Relaxed crystal structures

RbMnO2 (P-4), relaxed in r2SCAN:
{"group": "P-4", "cell": {"a": 5.983, "c": 14.854}, "sites": [["Rb", "1a", 0, 0, 0], ["Rb", "1b", 0, 0, 0.5], ["Rb", "2f", 0.5, 0.5, 0.246], ["Rb", "2g", 0, 0.5, 0.1258], ["Rb", "2g", 0, 0.5, 0.626], ["Mn", "1c", 0.5, 0.5, 0], ["Mn", "1d", 0.5, 0.5, 0.5], ["Mn", "2e", 0, 0, 0.245], ["Mn", "2g", 0, 0.5, 0.3716], ["Mn", "2g", 0, 0.5, 0.8729], ["O", "4h", 0.1051, 0.257, 0.3026], ["O", "4h", 0.1112, 0.2494, 0.8144], ["O", "4h", 0.2411, 0.6002, 0.4427], ["O", "4h", 0.2586, 0.6042, 0.9299]]}

Rb2MnCrO4 (I-4), relaxed in r2SCAN:
{"group": "I-4", "cell": {"a": 5.912, "c": 7.764}, "sites": [["Mn", "2a", 0, 0, 0], ["Cr", "2c", 0, 0.5, 0.25], ["Rb", "2b", 0, 0, 0.5], ["Rb", "2d", 0, 0.5, 0.75], ["O", "8g", 0.1094, 0.274, 0.1253]]}

Rb2MnVO4 (I-4), relaxed in r2SCAN:
{"group": "I-4", "cell": {"a": 5.983, "c": 7.618}, "sites": [["Mn", "2a", 0, 0, 0], ["V", "2c", 0, 0.5, 0.25], ["Rb", "2b", 0, 0, 0.5], ["Rb", "2d", 0, 0.5, 0.75], ["O", "8g", 0.1129, 0.2671, 0.1317]]}

Rb2CoCrO4 (I-4), relaxed in r2SCAN:
{"group": "I-4", "cell": {"a": 5.879, "c": 7.481}, "sites": [["Co", "2a", 0, 0, 0], ["Cr", "2c", 0, 0.5, 0.25], ["Rb", "2b", 0, 0, 0.5], ["Rb", "2d", 0, 0.5, 0.75], ["O", "8g", 0.1071, 0.2714, 0.1201]]}

Rb2MnCrO4 (Pc), relaxed in r2SCAN:
{"group": "Pn", "cell": {"a": 8.314, "b": 5.782, "c": 5.774, "beta": 90.04}, "sites": [["Mn", "2a", 0.125, 0.786, 0], ["Cr", "2a", 0.8748, 0.7104, 0.5035], ["Rb", "2a", 0.1229, 0.218, 0.4852], ["Rb", "2a", 0.8768, 0.279, -0.0171], ["O", "2a", 0.0441, 0.7633, 0.3255], ["O", "2a", 0.2081, 0.1074, 0.9483], ["O", "2a", 0.9345, 0.745, 0.7964], ["O", "2a", 0.3134, 0.5796, 0.9585]]}

RbNiMn2O6 (Cm), relaxed in r2SCAN:
{"group": "Cm", "cell": {"a": 4.971, "b": 8.469, "c": 6.885, "beta": 102.27}, "sites": [["Ni", "2a", 0, 0, 0], ["Mn", "4b", 0.0019, 0.335, 0.0032], ["Rb", "2a", 0.1532, 0, 0.5009], ["O", "2a", 0.398, 0, 0.1536], ["O", "2a", 0.6026, 0, 0.8509], ["O", "4b", 0.8766, 0.1671, 0.1455], ["O", "4b", 0.1271, 0.168, 0.8591]]}

Rb2NiMn2O6 (C2/m), relaxed in r2SCAN:
{"group": "C2/m", "cell": {"a": 5.117, "b": 8.879, "c": 6.569, "beta": 103.42}, "sites": [["Ni", "2a", 0, 0, 0], ["Mn", "4g", 0, 0.3343, 0], ["Rb", "4h", 0, 0.1649, 0.5], ["O", "4i", 0.6917, 0, 0.1569], ["O", "8j", 0.2228, 0.1769, 0.1541]]}
